Relaxed structures from a DFT study of a neutral Ga atom on Al's site in clean AlN(0001)-2×2 with Al adatoms

They can include metastable forms, forms that only their symmetry keeps from distorting, and reference structures, such as a clean host or a free molecule. Many lattices were held, and may come from another functional. Learned potentials proposed many of the starting structures, and made any amorphous part.

A slab (62 Al, 3 B, 9 F, 1 Ga, 9 H and 60 N atoms), relaxed in r2SCAN+rVV10 with the first 45 atoms held:
144
Lattice="10.7519 0 0 -5.3759 9.3114 0 0 0 27.5" pbc="T T F"
F 0.502 0.077 6
F 2.504 1.078 6
F 7.746 1.948 6
F 5.878 3.181 6
F 7.88 4.182 6
F 2.37 5.052 6
F 0.502 6.285 6
F 2.504 7.286 6
F -3.006 8.156 6
B 1.792 0 6.457
B 7.168 3.104 6.457
B 1.792 6.208 6.457
H 7.168 0 6.987
H -0.896 1.552 6.987
H 4.48 1.552 6.987
H 1.792 3.104 6.987
H -0.896 4.656 6.987
H 4.48 4.656 6.987
H -3.584 6.208 6.987
H -0.896 7.76 6.987
H 4.48 7.76 6.987
N 1.792 0 7.997
N 7.168 0 7.997
N -0.896 1.552 7.997
N 4.48 1.552 7.997
N 1.792 3.104 7.997
N 7.168 3.104 7.997
N -0.896 4.656 7.997
N 4.48 4.656 7.997
N -3.584 6.208 7.997
N 1.792 6.208 7.997
N -0.896 7.76 7.997
N 4.48 7.76 7.997
Al 3.584 0 8.585
Al 8.96 0 8.585
Al 0.896 1.552 8.585
Al 6.272 1.552 8.585
Al -1.792 3.104 8.585
Al 3.584 3.104 8.585
Al 0.896 4.656 8.585
Al 6.272 4.656 8.585
Al -1.792 6.208 8.585
Al 3.584 6.208 8.585
Al -4.48 7.76 8.585
Al 0.896 7.76 8.585
N 3.594 0 10.469
N 6.269 1.545 10.472
N 0.892 1.559 10.471
N -1.785 3.106 10.469
N 3.586 3.105 10.463
N 0.892 4.651 10.469
N 6.268 4.662 10.468
N -1.792 6.208 10.466
N 3.591 6.208 10.472
N 0.892 7.766 10.468
N 6.267 7.751 10.469
N 3.583 9.31 10.463
Al -0.897 1.554 11.086
Al 4.481 1.551 11.094
Al 1.792 3.106 11.086
Al 7.166 3.106 11.074
Al -0.894 4.654 11.094
Al 4.484 4.658 11.093
Al 1.791 6.21 11.074
Al 7.165 6.205 11.093
Al -0.892 7.761 11.093
Al 4.481 7.758 11.094
Al -3.583 9.309 11.067
Al 1.788 9.309 11.093
N -3.563 9.276 12.948
N 4.478 1.553 12.975
N 9.814 1.551 12.958
N 1.815 3.141 12.958
N 7.161 3.11 12.962
N -0.896 4.656 12.975
N 4.488 4.659 12.973
N 1.791 6.217 12.963
N 7.169 6.199 12.972
N -0.888 7.756 12.972
N 4.48 7.762 12.975
N 1.786 9.307 12.973
Ga 0.898 1.552 13.618
Al 6.276 1.554 13.581
Al 3.591 3.112 13.587
Al 8.949 3.106 13.582
Al 0.9 4.667 13.583
Al 6.273 4.655 13.601
Al -1.793 6.211 13.586
Al 3.581 6.206 13.581
Al -4.475 7.752 13.583
Al 0.897 7.759 13.601
Al -1.787 9.305 13.582
Al 3.575 9.31 13.587
N 8.956 0.007 15.461
N 6.279 1.553 15.458
N 3.58 3.111 15.462
N 8.956 3.098 15.459
N 0.905 4.657 15.459
N 6.273 4.656 15.502
N -1.795 6.214 15.461
N 3.58 6.202 15.458
N -4.472 7.761 15.459
N 0.896 7.76 15.502
N -1.796 9.306 15.459
N 0.897 1.552 15.574
Al 7.175 0.015 16.095
Al 4.48 1.552 16.06
Al 9.828 1.553 16.11
Al 1.806 3.129 16.111
Al 7.176 3.09 16.096
Al -0.895 4.655 16.06
Al 4.465 4.657 16.095
Al -3.575 6.222 16.095
Al 1.801 6.195 16.096
Al -0.911 7.76 16.095
Al 4.481 7.76 16.06
Al -3.57 9.288 16.111
N 4.48 1.552 17.892
N -0.895 4.655 17.892
N 4.481 7.76 17.892
N 7.176 0.013 17.995
N 9.835 1.552 18.01
N 1.803 3.122 18.01
N 7.176 3.092 17.996
N 4.466 4.656 17.995
N -3.577 6.221 17.996
N 1.799 6.195 17.996
N -0.91 7.761 17.996
N -3.573 9.294 18.011
Al 0.896 1.552 18.433
Al 6.273 4.656 18.447
Al 0.896 7.76 18.447
Al 3.605 0.027 18.668
Al 6.242 1.552 18.66
Al -1.778 3.135 18.667
Al 3.605 3.077 18.666
Al 0.863 4.66 18.668
Al -1.776 6.182 18.658
Al 3.599 6.234 18.659
Al 6.239 7.756 18.668
Al 3.597 9.28 18.666
Al 4.49 1.553 20.482
Al -0.901 4.665 20.482
Al 4.474 7.75 20.481
